Relaxed surfaces of TeCuBaKO6 (Imm2)

Miller indices refer to the conventional cell with roughly a = 5.6 Å, b = 5.5 Å, c = 9.9 Å. A slab's termination, or an adsorbate's site, needn't be the most stable one. Unless it was free, the lattice is the bulk crystal's, which may come from another functional.

A (001) slab (3 Ba, 3 Cu, 3 K, 18 O and 3 Te atoms), relaxed in r2SCAN+rVV10 with the first 10 atoms held:
30
Lattice="5.5016 0 0 0 5.5952 0 0 0 30.1799" pbc="T T F"
Ba 2.751 0 13.042
O 2.751 2.798 13.259
Cu 0 2.798 15.045
O 1.29 1.508 15.134
O 4.212 1.508 15.134
O 1.29 4.087 15.134
O 4.212 4.087 15.134
Te 2.751 2.798 15.166
K 2.751 0 17.137
O 2.751 2.798 17.063
O 0 0 8.104
Ba 0 2.798 8.232
Cu 2.751 0 9.821
Te 0 0 10.035
O 1.433 1.312 9.974
O 4.069 1.312 9.974
O 1.433 4.283 9.974
O 4.069 4.283 9.974
O 0 0 11.921
K 0 2.798 12.078
Ba 0 2.798 18.188
O 0 0 18.362
O 1.456 1.291 20.222
O 4.046 1.291 20.222
O 1.456 4.304 20.222
O 4.046 4.304 20.222
Te 0 0 20.282
Cu 2.751 0 20.258
O 0 0 22.146
K 0 2.798 22.234
